Relaxed structures from a DFT study of these cases:
- (2,4-dimethylpentadienyl)(ethylcyclopentadienyl)ruthenium adsorbed on a full inhibitor layer of trimethoxy(propyl)silane (bound by Si(nPr)(OMe)3 → SiC6H15O3* + ½ H2; 1.9 per nm²) on bare Ru(0001)
- the reaction Ru(EtCp)(dmpd) → C14H19Ru* + H* (by C-H scission; Ru(EtCp)(dmpd) = (2,4-dimethylpentadienyl)(ethylcyclopentadienyl)ruthenium) at a full inhibitor layer of trimethoxy(propyl)silane (bound by Si(nPr)(OMe)3 → SiC6H15O3* + ½ H2; 1.9 per nm²) on bare Ru(0001)
- the reaction [C6H15O3Si]* + Ru(EtCp)(dmpd) → dmpd* + [C6H15O3Si]Ru(EtCp)* (Ru(EtCp)(dmpd) = (2,4-dimethylpentadienyl)(ethylcyclopentadienyl)ruthenium) at a full inhibitor layer of trimethoxy(propyl)silane (bound by Si(nPr)(OMe)3 → SiC6H15O3* + ½ H2; 1.9 per nm²) on bare Ru(0001)
- (2,4-dimethylpentadienyl)(ethylcyclopentadienyl)ruthenium adsorbed on a full inhibitor layer of trimethoxy(propyl)silane (bound by Si(nPr)(OMe)3 → SiC6H15O3* + ½ H2; 1.9 per nm²), less one molecule per cell, on bare Ru(0001)
- the reaction Ru(EtCp)(dmpd) → C14H19Ru* + H* (by C-H scission; Ru(EtCp)(dmpd) = (2,4-dimethylpentadienyl)(ethylcyclopentadienyl)ruthenium) at a full inhibitor layer of trimethoxy(propyl)silane (bound by Si(nPr)(OMe)3 → SiC6H15O3* + ½ H2; 1.9 per nm²), less one molecule per cell, on bare Ru(0001)

They can include metastable forms and reference structures, such as a clean host or a free molecule. Learned potentials proposed many of the starting structures, and made any amorphous part.

A slab (C32H65O9Ru101Si3), relaxed in r2SCAN+rVV10 with the first 50 atoms held:
210
Lattice="13.485 0 0 -6.7425 11.6784 0 0 0 32.5" pbc="T T F"
Ru 0 1.557 6
Ru 2.697 1.557 6
Ru 5.394 1.557 6
Ru 8.091 1.557 6
Ru 10.788 1.557 6
Ru -1.349 3.893 6
Ru 1.348 3.893 6
Ru 4.045 3.893 6
Ru 6.742 3.893 6
Ru 9.439 3.893 6
Ru -2.697 6.229 6
Ru 0 6.229 6
Ru 2.697 6.229 6
Ru 5.394 6.229 6
Ru 8.091 6.229 6
Ru -4.046 8.564 6
Ru -1.349 8.564 6
Ru 1.348 8.564 6
Ru 4.045 8.564 6
Ru 6.742 8.564 6
Ru -5.394 10.9 6
Ru -2.697 10.9 6
Ru 0 10.9 6
Ru 2.697 10.9 6
Ru 5.394 10.9 6
Ru 1.348 0.779 8.126
Ru 4.045 0.779 8.126
Ru 6.742 0.779 8.126
Ru 9.439 0.779 8.126
Ru 12.136 0.779 8.126
Ru 0 3.114 8.126
Ru 2.697 3.114 8.126
Ru 5.394 3.114 8.126
Ru 8.091 3.114 8.126
Ru 10.788 3.114 8.126
Ru -1.349 5.45 8.126
Ru 1.348 5.45 8.126
Ru 4.045 5.45 8.126
Ru 6.742 5.45 8.126
Ru 9.439 5.45 8.126
Ru -2.697 7.786 8.126
Ru 0 7.786 8.126
Ru 2.697 7.786 8.126
Ru 5.394 7.786 8.126
Ru 8.091 7.786 8.126
Ru -4.046 10.121 8.126
Ru -1.349 10.121 8.126
Ru 1.348 10.121 8.126
Ru 4.045 10.121 8.126
Ru 6.742 10.121 8.126
Ru 2.691 1.557 10.247
Ru -2.695 6.225 10.242
Ru 5.39 6.227 10.241
Ru -1.348 8.571 10.244
Ru 4.043 8.565 10.249
Ru 5.391 10.906 10.249
Ru 0 1.553 10.25
Ru 5.399 1.554 10.251
Ru 8.088 1.553 10.26
Ru 10.79 1.558 10.253
Ru -1.346 3.892 10.251
Ru 1.345 3.897 10.262
Ru 4.043 3.893 10.251
Ru 6.739 3.891 10.257
Ru 9.442 3.897 10.252
Ru -0.003 6.225 10.252
Ru 2.696 6.229 10.255
Ru 8.09 6.24 10.255
Ru -4.056 8.566 10.268
Ru 1.346 8.561 10.256
Ru 6.75 8.563 10.256
Ru -5.391 10.895 10.269
Ru -2.695 10.9 10.251
Ru 0.001 10.907 10.254
Ru 2.691 10.9 10.264
Ru 1.356 0.791 12.283
Ru 4.018 0.799 12.283
Ru 9.475 0.796 12.344
Ru 12.139 0.779 12.27
Ru -0.001 3.084 12.341
Ru 2.725 3.093 12.282
Ru 5.358 3.129 12.308
Ru 8.111 3.144 12.287
Ru 10.771 3.12 12.278
Ru 4.057 5.448 12.288
Ru 6.73 5.422 12.295
Ru 9.426 5.425 12.283
Ru 1.374 5.468 12.338
Ru -2.685 7.793 12.285
Ru -0.008 7.804 12.274
Ru 2.727 7.789 12.283
Ru 5.347 7.781 12.28
Ru -4.021 10.131 12.347
Ru -1.349 10.111 12.275
Ru 1.342 10.088 12.343
Ru 4.053 10.11 12.274
Ru 6.702 10.136 12.34
Ru 6.723 0.811 12.362
Ru -1.38 5.466 12.355
Ru 8.069 7.747 12.375
H -2.497 7.573 14.446
C 6.563 0.863 14.536
C -1.542 5.618 14.524
H 6.682 5.754 14.503
O 9.496 0.734 14.617
H 5.525 2.787 14.596
O -0.043 3.146 14.626
O 1.311 5.525 14.617
H 5.789 7.257 14.633
C 7.946 7.52 14.564
O -4.118 10.02 14.631
O 1.326 10.14 14.614
O 6.685 10.126 14.626
H 5.743 0.153 14.701
H 8.057 3.271 14.658
H -0.759 7.636 14.678
H 3.339 0.266 14.808
H -2.451 5.064 14.803
H 4.71 10.645 14.752
H 8.848 6.971 14.873
H 2.876 8.795 14.87
H 0.492 1.193 14.956
H 11.433 1.259 15.026
H 3.144 6.367 14.953
C 6.701 6.752 15.003
C -1.654 7.069 14.983
Si 8.07 0.05 15.125
H 1.837 2.349 15.062
H 10.264 2.583 15.136
H 3.097 4.607 15.147
Si -0.071 4.745 15.115
Si 7.993 9.235 15.144
C 6.237 2.197 15.217
C 0.784 2.186 15.312
C 2.55 5.535 15.339
H 1.256 8.204 15.295
C 1.927 9.064 15.346
C 10.427 1.524 15.36
C 5.479 10.209 15.398
C -3.491 11.036 15.418
C 7.436 3.066 15.549
H 5.153 9.217 15.72
H -2.493 10.693 15.705
H 7.124 4.035 15.938
H 5.696 2.014 16.155
H 8.075 2.591 16.3
H 5.647 10.843 16.271
H -4.089 11.248 16.305
H 10.305 1.331 16.428
H 0.643 2.268 16.391
H 2.35 5.652 16.405
H 2.095 9.363 16.383
C 6.538 6.504 16.505
C -1.895 7.293 16.475
H 5.671 5.863 16.699
H -2.069 8.352 16.685
O 0.156 4.689 16.755
H -2.769 6.731 16.814
O 7.873 9.528 16.768
O 1.533 11.667 16.764
H 3.923 1.306 16.867
H 7.421 6.008 16.919
H 6.395 7.441 17.048
H 4.199 3.97 17.146
H -1.034 6.964 17.063
H -0.007 10.322 17.211
H -1.843 4.426 17.298
C 3.437 1.916 17.609
C -0.83 4.186 17.638
H 8.894 7.898 17.572
C 0.454 11.243 17.589
H 6.426 0.338 17.669
H -0.744 3.099 17.743
C 3.559 3.338 17.745
C -4.828 8.943 17.787
H -3.887 9.491 17.919
H 6.713 3.268 18.416
C 2.5 1.481 18.598
H -0.678 4.637 18.621
H 1.688 5.619 18.556
H 0.85 11.042 18.586
H 8.095 8.987 18.723
H 2.19 0.46 18.77
C 2.694 3.781 18.791
H 3.378 5.775 18.992
C 2.47 5.201 19.202
C 2.046 2.622 19.317
C 6.393 2.708 19.292
H 5.999 5.357 19.289
H 6.992 1.826 19.472
Ru 4.28 2.364 19.551
H 1.342 2.608 20.136
H 6.117 0.438 20.294
C 6.022 5.008 20.323
C 5.911 3.509 20.375
C 5.078 0.614 20.537
H -2.261 11.383 20.541
H 6.979 5.328 20.749
C 2.066 5.375 20.661
H 1.107 4.895 20.867
H 5.223 5.504 20.878
H 1.965 6.432 20.913
H 2.809 4.929 21.325
C 4.699 1.583 21.516
C 5.193 2.922 21.46
H 2.95 0.524 22.16
H 4.777 3.615 22.187
C 3.652 1.263 22.548
H 3.091 2.148 22.853
H 4.118 0.832 23.44

A slab (C32H65O9Ru101Si3), relaxed in r2SCAN+rVV10 with the first 50 atoms held:
210
Lattice="13.485 0 0 -6.7425 11.6784 0 0 0 32.5" pbc="T T F"
Ru 0 1.557 6
Ru 2.697 1.557 6
Ru 5.394 1.557 6
Ru 8.091 1.557 6
Ru 10.788 1.557 6
Ru -1.349 3.893 6
Ru 1.348 3.893 6
Ru 4.045 3.893 6
Ru 6.742 3.893 6
Ru 9.439 3.893 6
Ru -2.697 6.229 6
Ru 0 6.229 6
Ru 2.697 6.229 6
Ru 5.394 6.229 6
Ru 8.091 6.229 6
Ru -4.046 8.564 6
Ru -1.349 8.564 6
Ru 1.348 8.564 6
Ru 4.045 8.564 6
Ru 6.742 8.564 6
Ru -5.394 10.9 6
Ru -2.697 10.9 6
Ru 0 10.9 6
Ru 2.697 10.9 6
Ru 5.394 10.9 6
Ru 1.348 0.779 8.126
Ru 4.045 0.779 8.126
Ru 6.742 0.779 8.126
Ru 9.439 0.779 8.126
Ru 12.136 0.779 8.126
Ru 0 3.114 8.126
Ru 2.697 3.114 8.126
Ru 5.394 3.114 8.126
Ru 8.091 3.114 8.126
Ru 10.788 3.114 8.126
Ru -1.349 5.45 8.126
Ru 1.348 5.45 8.126
Ru 4.045 5.45 8.126
Ru 6.742 5.45 8.126
Ru 9.439 5.45 8.126
Ru -2.697 7.786 8.126
Ru 0 7.786 8.126
Ru 2.697 7.786 8.126
Ru 5.394 7.786 8.126
Ru 8.091 7.786 8.126
Ru -4.046 10.121 8.126
Ru -1.349 10.121 8.126
Ru 1.348 10.121 8.126
Ru 4.045 10.121 8.126
Ru 6.742 10.121 8.126
Ru 2.691 1.557 10.247
Ru -2.695 6.225 10.242
Ru 5.39 6.227 10.24
Ru -1.348 8.571 10.244
Ru 4.043 8.565 10.25
Ru 0.001 1.553 10.251
Ru 5.399 1.554 10.251
Ru 8.088 1.553 10.26
Ru 10.79 1.558 10.253
Ru -1.346 3.892 10.251
Ru 1.346 3.897 10.262
Ru 4.043 3.893 10.251
Ru 6.74 3.891 10.256
Ru 9.443 3.897 10.252
Ru -0.003 6.225 10.251
Ru 2.696 6.229 10.254
Ru 8.09 6.24 10.254
Ru -4.056 8.566 10.268
Ru 1.346 8.561 10.256
Ru 6.75 8.563 10.256
Ru -5.391 10.896 10.269
Ru -2.695 10.9 10.252
Ru 0.001 10.907 10.254
Ru 2.691 10.9 10.264
Ru 5.391 10.906 10.25
Ru 1.357 0.791 12.284
Ru 4.018 0.799 12.284
Ru 9.475 0.794 12.344
Ru 12.139 0.779 12.271
Ru 0 3.084 12.343
Ru 2.724 3.092 12.283
Ru 5.359 3.129 12.308
Ru 8.113 3.144 12.287
Ru 10.773 3.12 12.279
Ru 4.056 5.449 12.287
Ru 6.731 5.422 12.294
Ru 9.427 5.426 12.283
Ru 1.374 5.469 12.337
Ru -2.685 7.794 12.284
Ru -0.008 7.804 12.274
Ru 2.727 7.79 12.282
Ru 5.347 7.781 12.281
Ru -4.021 10.131 12.348
Ru -1.349 10.11 12.274
Ru 1.341 10.089 12.344
Ru 4.053 10.11 12.275
Ru 6.702 10.137 12.341
Ru 6.722 0.811 12.361
Ru -1.379 5.467 12.355
Ru 8.07 7.747 12.374
C 6.56 0.881 14.533
C -1.53 5.619 14.523
H 6.663 5.759 14.485
H -2.502 7.565 14.471
O 9.492 0.722 14.613
H 5.545 2.822 14.573
O -0.045 3.147 14.635
H 8.09 3.257 14.64
O 1.322 5.525 14.613
H 5.778 7.27 14.603
C 7.939 7.516 14.56
O -4.117 10.014 14.63
O 1.3 10.146 14.614
O 6.691 10.127 14.627
H 5.732 0.181 14.703
H -0.762 7.645 14.668
H 3.332 0.26 14.842
H -2.434 5.061 14.811
H 4.715 10.637 14.758
H 0.517 1.196 14.916
H 3.157 6.367 14.945
H 8.833 6.958 14.875
H 11.43 1.244 15.018
C 6.683 6.758 14.983
C -1.645 7.068 14.989
H 2.907 8.882 14.958
Si 8.059 0.055 15.126
H 10.263 2.57 15.128
H 3.113 4.604 15.123
Si -0.059 4.748 15.117
Si 7.995 9.23 15.144
C 6.248 2.224 15.2
H 1.822 2.374 15.171
H 1.295 8.174 15.171
C 0.758 2.178 15.335
C 2.566 5.53 15.328
C 1.899 9.066 15.344
C 10.425 1.511 15.353
C 5.491 10.218 15.407
C -3.467 11.01 15.424
C 7.458 3.078 15.528
H 5.173 9.23 15.749
H -2.456 10.665 15.655
H 7.163 4.059 15.9
H 5.697 2.057 16.136
H 8.082 2.603 16.291
H 5.663 10.868 16.266
H -4.03 11.185 16.342
H 10.305 1.319 16.422
H 0.535 2.204 16.404
H 2.373 5.637 16.395
H 1.938 9.308 16.408
C 6.493 6.508 16.482
C -1.85 7.279 16.489
H 5.618 5.872 16.657
H -2.059 8.33 16.71
O 0.179 4.696 16.754
O 7.882 9.51 16.77
O 1.524 11.675 16.764
H 7.365 6.005 16.911
H -2.689 6.68 16.853
H 4.003 1.242 16.969
H -0.958 6.984 17.047
H 6.347 7.444 17.027
H -1.62 3.676 17.097
H 4.205 3.926 17.1
H -0.098 10.422 17.196
H 8.892 7.846 17.513
C -0.782 4.138 17.634
C 0.435 11.294 17.598
H 6.465 0.436 17.723
C 3.522 1.877 17.693
C 3.606 3.307 17.753
C -4.841 8.878 17.777
H -3.907 9.421 17.958
H -0.302 3.375 18.253
H 6.778 3.401 18.333
H -1.186 4.918 18.284
H 1.72 5.587 18.515
H 0.836 11.027 18.577
C 2.638 1.468 18.74
H 8.061 8.871 18.701
C 2.769 3.78 18.809
H 3.415 5.794 18.913
H 2.364 0.449 18.974
C 6.51 2.858 19.237
C 2.522 5.213 19.162
H 6.029 5.49 19.164
H 7.15 2.005 19.42
C 2.177 2.631 19.418
Ru 4.422 2.447 19.581
C 6.097 5.177 20.208
H 6.358 0.623 20.331
H 1.506 2.64 20.264
C 6.037 3.677 20.31
C 5.32 0.765 20.598
C 2.137 5.438 20.619
H 7.057 5.54 20.59
H -1.982 11.511 20.652
H 5.301 5.664 20.773
H 2.03 6.502 20.834
H 1.185 4.958 20.855
H 2.893 5.022 21.288
C 5.375 3.106 21.437
C 4.931 1.753 21.555
H 4.963 3.808 22.157
H 3.25 0.648 22.293
C 3.93 1.432 22.631
H 3.34 2.305 22.915
H 4.439 1.059 23.525

A slab (C18H45O9Ru100Si3), relaxed in r2SCAN+rVV10 with the first 50 atoms held:
175
Lattice="13.485 0 0 -6.7425 11.6784 0 0 0 27.5" pbc="T T F"
Ru 0 1.557 6
Ru 2.697 1.557 6
Ru 5.394 1.557 6
Ru 8.091 1.557 6
Ru 10.788 1.557 6
Ru -1.349 3.893 6
Ru 1.348 3.893 6
Ru 4.045 3.893 6
Ru 6.742 3.893 6
Ru 9.439 3.893 6
Ru -2.697 6.229 6
Ru 0 6.229 6
Ru 2.697 6.229 6
Ru 5.394 6.229 6
Ru 8.091 6.229 6
Ru -4.046 8.564 6
Ru -1.349 8.564 6
Ru 1.348 8.564 6
Ru 4.045 8.564 6
Ru 6.742 8.564 6
Ru -5.394 10.9 6
Ru -2.697 10.9 6
Ru 0 10.9 6
Ru 2.697 10.9 6
Ru 5.394 10.9 6
Ru 1.348 0.779 8.126
Ru 4.045 0.779 8.126
Ru 6.742 0.779 8.126
Ru 9.439 0.779 8.126
Ru 12.136 0.779 8.126
Ru 0 3.114 8.126
Ru 2.697 3.114 8.126
Ru 5.394 3.114 8.126
Ru 8.091 3.114 8.126
Ru 10.788 3.114 8.126
Ru -1.349 5.45 8.126
Ru 1.348 5.45 8.126
Ru 4.045 5.45 8.126
Ru 6.742 5.45 8.126
Ru 9.439 5.45 8.126
Ru -2.697 7.786 8.126
Ru 0 7.786 8.126
Ru 2.697 7.786 8.126
Ru 5.394 7.786 8.126
Ru 8.091 7.786 8.126
Ru -4.046 10.121 8.126
Ru -1.349 10.121 8.126
Ru 1.348 10.121 8.126
Ru 4.045 10.121 8.126
Ru 6.742 10.121 8.126
Ru -1.347 3.91 10.249
Ru 1.347 3.899 10.247
Ru 9.439 3.895 10.25
Ru -2.692 6.23 10.241
Ru 5.389 6.227 10.244
Ru -1.35 8.558 10.249
Ru 0.003 10.904 10.25
Ru 5.389 10.901 10.249
Ru 0.002 1.553 10.252
Ru 2.696 1.552 10.254
Ru 5.395 1.552 10.251
Ru 8.089 1.555 10.253
Ru 10.788 1.557 10.266
Ru 4.044 3.896 10.251
Ru 6.743 3.892 10.255
Ru 0.003 6.228 10.257
Ru 2.698 6.228 10.257
Ru 8.092 6.238 10.26
Ru -4.054 8.563 10.255
Ru 1.348 8.558 10.252
Ru 4.039 8.567 10.255
Ru 6.748 8.563 10.256
Ru -5.396 10.894 10.262
Ru -2.697 10.904 10.251
Ru 2.695 10.902 10.261
Ru 1.352 0.807 12.295
Ru 4.016 0.799 12.286
Ru 9.455 0.794 12.343
Ru 12.151 0.797 12.281
Ru 0.009 3.065 12.283
Ru 2.695 3.082 12.288
Ru 5.367 3.126 12.309
Ru 8.106 3.142 12.276
Ru 10.811 3.111 12.283
Ru 1.366 5.445 12.344
Ru 6.738 5.424 12.295
Ru 9.436 5.425 12.294
Ru 4.048 5.451 12.287
Ru -2.665 7.783 12.281
Ru -0.032 7.792 12.293
Ru 2.721 7.792 12.286
Ru 5.344 7.787 12.287
Ru -4.016 10.113 12.342
Ru -1.358 10.101 12.269
Ru 1.34 10.097 12.332
Ru 4.04 10.101 12.282
Ru 6.707 10.14 12.341
Ru 6.705 0.814 12.356
Ru -1.353 5.441 12.389
Ru 8.07 7.751 12.362
H 5.542 2.979 14.417
H 6.555 5.808 14.427
C 6.463 0.997 14.524
H -1.584 3.843 14.547
C -1.501 4.949 14.505
H 5.692 7.352 14.547
C 7.86 7.546 14.53
O 9.375 0.751 14.608
H 9.841 5.229 14.554
O 1.385 5.368 14.606
O -4.081 9.997 14.596
O 6.726 10.134 14.59
O 1.275 10.206 14.55
H 5.563 0.417 14.764
H 3.347 4.763 14.817
H 8.731 6.966 14.845
H -0.072 8.652 14.766
H -2.067 10.287 14.761
H 9.668 2.786 14.879
C 6.585 6.811 14.925
H 12.994 0.417 15.001
H 7.197 2.997 14.998
Si 7.917 0.092 15.104
C 6.269 2.412 15.06
H -2.719 6.621 15.115
Si 8.01 9.245 15.131
H 4.908 10.93 15.095
C -2.76 5.526 15.163
H 3.038 6.478 15.187
H 11.053 1.738 15.255
C 9.968 1.835 15.332
H 0.762 2.64 15.295
C 2.645 5.462 15.29
H 1.602 8.305 15.254
C 0.813 9.057 15.27
C 5.964 11.092 15.33
C -2.899 9.993 15.404
Si -0.016 5.285 15.52
H -2.687 8.991 15.793
H -3.011 10.707 16.223
H 2.523 5.197 16.344
H 0.559 9.331 16.295
H 9.653 1.805 16.378
C 0.546 2.794 16.362
C 6.366 6.546 16.415
O -0.177 6.668 16.382
H 6.151 10.968 16.398
H 4.711 1.972 16.49
C 5.689 2.462 16.472
H -0.322 2.186 16.635
C 10.463 5.079 16.604
H 5.451 5.967 16.572
H 10.557 3.996 16.704
O 0.291 4.155 16.677
H 2.905 10.325 16.715
O 1.288 11.662 16.745
H 5.558 3.493 16.811
H 7.199 5.977 16.838
O 7.989 9.497 16.759
H 1.408 2.449 16.938
H 9.455 5.357 16.925
H 6.275 7.482 16.97
H 6.34 1.941 17.178
H -2.309 5.533 17.295
H -4.457 7.765 17.3
C 2.361 10.991 17.394
C 0.324 6.9 17.688
H 1.37 7.224 17.65
C -4.818 8.708 17.722
H 9.811 0.04 17.803
H -0.268 7.696 18.144
H -3.966 9.262 18.125
H 1.959 10.398 18.219
H 0.257 6.002 18.306
H 7.982 8.477 18.541

A slab (C32H65O9Ru101Si3), relaxed in r2SCAN+rVV10 with the first 50 atoms held:
210
Lattice="13.485 0 0 -6.7425 11.6784 0 0 0 32.5" pbc="T T F"
Ru 0 1.557 6
Ru 2.697 1.557 6
Ru 5.394 1.557 6
Ru 8.091 1.557 6
Ru 10.788 1.557 6
Ru -1.349 3.893 6
Ru 1.348 3.893 6
Ru 4.045 3.893 6
Ru 6.742 3.893 6
Ru 9.439 3.893 6
Ru -2.697 6.229 6
Ru 0 6.229 6
Ru 2.697 6.229 6
Ru 5.394 6.229 6
Ru 8.091 6.229 6
Ru -4.046 8.564 6
Ru -1.349 8.564 6
Ru 1.348 8.564 6
Ru 4.045 8.564 6
Ru 6.742 8.564 6
Ru -5.394 10.9 6
Ru -2.697 10.9 6
Ru 0 10.9 6
Ru 2.697 10.9 6
Ru 5.394 10.9 6
Ru 1.348 0.779 8.126
Ru 4.045 0.779 8.126
Ru 6.742 0.779 8.126
Ru 9.439 0.779 8.126
Ru 12.136 0.779 8.126
Ru 0 3.114 8.126
Ru 2.697 3.114 8.126
Ru 5.394 3.114 8.126
Ru 8.091 3.114 8.126
Ru 10.788 3.114 8.126
Ru -1.349 5.45 8.126
Ru 1.348 5.45 8.126
Ru 4.045 5.45 8.126
Ru 6.742 5.45 8.126
Ru 9.439 5.45 8.126
Ru -2.697 7.786 8.126
Ru 0 7.786 8.126
Ru 2.697 7.786 8.126
Ru 5.394 7.786 8.126
Ru 8.091 7.786 8.126
Ru -4.046 10.121 8.126
Ru -1.349 10.121 8.126
Ru 1.348 10.121 8.126
Ru 4.045 10.121 8.126
Ru 6.742 10.121 8.126
Ru -2.695 6.226 10.241
Ru 5.389 6.228 10.239
Ru -1.348 8.574 10.243
Ru -2.693 10.896 10.247
Ru 0 1.554 10.25
Ru 2.691 1.555 10.252
Ru 5.4 1.552 10.254
Ru 8.088 1.553 10.261
Ru 10.79 1.558 10.252
Ru -1.345 3.892 10.251
Ru 1.336 3.903 10.256
Ru 4.045 3.893 10.255
Ru 6.742 3.89 10.257
Ru 9.443 3.896 10.253
Ru -0.001 6.225 10.253
Ru 2.695 6.231 10.253
Ru 8.089 6.238 10.252
Ru -4.056 8.568 10.266
Ru 1.347 8.562 10.259
Ru 4.042 8.567 10.251
Ru 6.749 8.564 10.252
Ru -5.392 10.897 10.27
Ru 0.001 10.907 10.253
Ru 2.691 10.9 10.265
Ru 5.391 10.904 10.251
Ru 1.34 0.784 12.286
Ru 4.018 0.778 12.299
Ru 9.476 0.794 12.342
Ru 12.142 0.777 12.269
Ru -0.007 3.086 12.34
Ru 2.704 3.103 12.293
Ru 5.377 3.14 12.319
Ru 8.118 3.14 12.289
Ru 10.774 3.121 12.278
Ru 6.731 5.427 12.293
Ru 9.429 5.426 12.279
Ru -1.379 5.468 12.347
Ru 1.379 5.471 12.337
Ru 4.055 5.465 12.285
Ru -2.686 7.797 12.279
Ru -0.006 7.805 12.276
Ru 2.727 7.792 12.283
Ru 5.349 7.782 12.278
Ru -4.026 10.127 12.348
Ru -1.349 10.12 12.274
Ru 1.34 10.094 12.347
Ru 4.053 10.11 12.276
Ru 6.703 10.132 12.343
Ru 6.733 0.813 12.368
Ru 8.071 7.742 12.358
H 3.951 2.321 13.391
H 6.686 5.699 14.447
H -2.462 7.604 14.449
C 6.612 0.928 14.55
C -1.501 5.653 14.505
C 7.95 7.468 14.526
O 9.528 0.707 14.593
H 5.723 2.929 14.558
O -0.055 3.161 14.626
O 1.355 5.503 14.62
H 5.79 7.212 14.552
H -0.708 7.676 14.565
O -4.107 9.974 14.606
O 6.711 10.09 14.643
O 1.307 10.153 14.618
H 5.754 0.27 14.729
H 8.25 3.246 14.679
H -2.412 5.121 14.819
H 8.843 6.907 14.839
H 4.731 10.582 14.79
H 3.332 0.212 14.932
C 6.694 6.705 14.942
C -1.583 7.113 14.94
H 2.884 8.847 14.94
H 0.375 1.189 15.02
H 11.489 1.153 14.985
H 1.786 2.267 15.032
H 3.2 6.31 14.99
Si 8.091 0.063 15.135
H 10.374 2.524 15.104
Si -0.047 4.761 15.117
Si 8.016 9.176 15.129
C 6.36 2.29 15.208
H 3.123 4.547 15.165
H 1.261 8.192 15.227
C 10.496 1.459 15.327
C 0.736 2.176 15.325
C 2.589 5.482 15.359
C 1.895 9.07 15.355
C 5.505 10.134 15.421
C -3.393 10.913 15.422
H -2.358 10.571 15.507
C 7.604 3.084 15.561
H 5.188 9.129 15.708
H 7.343 4.07 15.943
H 5.755 2.162 16.116
H 8.204 2.578 16.323
H 5.666 10.737 16.317
H 10.377 1.268 16.396
H 0.646 2.307 16.405
H 2.38 5.593 16.424
C 6.484 6.453 16.437
C -1.712 7.373 16.44
H 1.977 9.337 16.41
H -3.855 10.987 16.407
H 5.639 5.779 16.602
H -1.909 8.43 16.641
O 8.336 0.011 16.762
O 0.152 4.718 16.751
O 7.944 9.392 16.76
H 3.334 2.853 16.853
H 7.368 5.996 16.888
H -2.532 6.787 16.861
H -1.628 3.642 17.031
H -0.796 7.088 16.963
H 6.285 7.386 16.969
H 3.996 1.148 17.163
H 9.003 7.693 17.34
H -0.027 10.545 17.424
C 3.492 2.028 17.537
C -0.875 4.209 17.595
H 6.564 0.622 17.676
C -4.822 8.653 17.732
C 0.523 11.461 17.672
H 12.56 1.259 17.751
H -1.382 5.033 18.104
H -3.952 9.224 18.073
H -0.421 3.55 18.336
H -6.193 10.79 18.373
H 2.088 3.978 18.556
H 8.01 8.468 18.587
H 0.948 11.351 18.67
C 12.775 0.914 18.751
C 3.081 2.087 18.856
C 6.816 11.448 19.085
H -3.398 11.674 19.239
C 2.334 3.244 19.32
C 3.129 0.932 19.76
H 0.538 5.082 19.889
Ru 1.097 1.499 19.976
C 12.302 1.497 19.958
H 11.684 2.378 20.048
C 6.849 11.315 20.515
C 1.785 3.461 20.608
H 3.73 1.023 20.66
H -5.186 9.79 20.694
C 0.92 4.674 20.825
C 12.82 0.728 21.037
H 1.501 5.458 21.322
C 7.469 10.19 21.283
H 6.738 9.376 21.376
H 0.077 4.435 21.476
C 1.965 2.507 21.661
H 2.951 2.141 21.916
H 12.657 0.933 22.085
H 1.335 2.669 22.534
H -4.782 11.389 22.584
C -5.514 10.583 22.666
H -5.049 9.734 23.167
H 7.156 10.934 23.301
